Relaxed structures: Fm-3m Al(111) on P42/mnm SnO2(101)

4 cells of Al(111) on 1 of SnO2(101), with [1-21] along [010]; the film is strained by +1.9% and −2.5% in the plane and +0.5% along its normal. The learned potential PET-MAD placed the film on the substrate, for up to three pairs of terminations. DFT then relaxed up to 6 Å on each side of the interface, with the rest of the substrate held and the rest of the film rigid, and the same atoms of each slab alone.

The interface (Al24O28Sn14), relaxed in r2SCAN+rVV10:
66
Lattice="4.7519 0 0 0 5.7317 0 0 0 46.08" pbc="T T F"
O 0.876 0.989 7.014
O 1.494 3.851 7.013
Sn 2.195 2.227 7.887
Sn 0.182 5.092 7.887
O 3.286 0.513 8.585
O 3.84 3.379 8.588
O 1.455 2.027 9.768
O 0.92 4.892 9.769
Sn 2.407 0.357 10.494
Sn 4.72 3.222 10.495
O 3.825 1.568 11.315
O 3.3 4.433 11.313
O 1.452 0.232 12.342
O 0.923 3.098 12.342
Sn 0 1.436 13.154
Sn 2.376 4.302 13.154
O 3.3 2.64 13.966
O 3.828 5.506 13.966
O 0.923 1.306 14.999
O 1.452 4.172 14.999
Sn 2.376 2.51 15.812
Sn 0 5.376 15.812
O 3.3 0.848 16.624
O 3.828 3.714 16.624
O 1.452 2.38 17.656
O 0.923 5.246 17.656
Sn 2.376 0.718 18.468
Sn 0 3.584 18.468
O 3.828 1.922 19.281
O 3.3 4.788 19.281
O 1.454 0.577 20.318
O 0.922 3.442 20.319
Sn 4.749 1.774 21.119
Sn 2.381 4.639 21.116
O 3.811 0.131 21.925
O 3.322 2.999 21.935
O 0.859 1.629 23.011
O 1.517 4.499 22.999
Sn 2.394 2.761 23.795
Sn 4.726 5.612 23.787
O 2.337 0.163 26.527
O 4.738 1.598 26.544
Al 4.016 0.045 27.174
Al 1.628 1.66 27.295
Al 4.001 3.048 27.396
Al 1.632 4.423 27.4
Al 0.743 0.153 29.655
Al 3.127 1.573 29.667
Al 0.771 3.012 29.698
Al 3.151 4.459 29.689
Al 2.365 0.147 32.001
Al 4.741 1.58 32.001
Al 2.365 3.013 32.001
Al 4.741 4.446 32.001
Al 3.949 0.147 34.309
Al 1.573 1.58 34.309
Al 3.949 3.013 34.309
Al 1.573 4.446 34.309
Al 0.815 0.143 36.61
Al 3.191 1.576 36.61
Al 0.815 3.009 36.61
Al 3.191 4.441 36.61
Al 2.417 0.136 38.933
Al 0.041 1.569 38.933
Al 2.417 3.002 38.933
Al 0.041 4.435 38.933

The strained slab of Fm-3m Al(111) alone (Al24), relaxed in r2SCAN+rVV10:
24
Lattice="4.7519 0 0 0 5.7317 0 0 0 25.6" pbc="T T F"
Al 3.891 0.093 7.022
Al 1.515 1.526 7.022
Al 3.891 2.959 7.022
Al 1.515 4.392 7.022
Al 0.742 0.089 9.345
Al 3.118 1.522 9.345
Al 0.742 2.955 9.345
Al 3.118 4.388 9.345
Al 2.353 0.089 11.646
Al 4.729 1.522 11.646
Al 2.353 2.955 11.646
Al 4.729 4.388 11.646
Al 3.937 0.089 13.954
Al 1.561 1.522 13.954
Al 3.937 2.955 13.954
Al 1.561 4.388 13.954
Al 0.802 0.085 16.254
Al 3.178 1.518 16.254
Al 0.802 2.951 16.254
Al 3.178 4.384 16.254
Al 2.404 0.078 18.578
Al 0.028 1.511 18.578
Al 2.404 2.944 18.578
Al 0.028 4.377 18.578
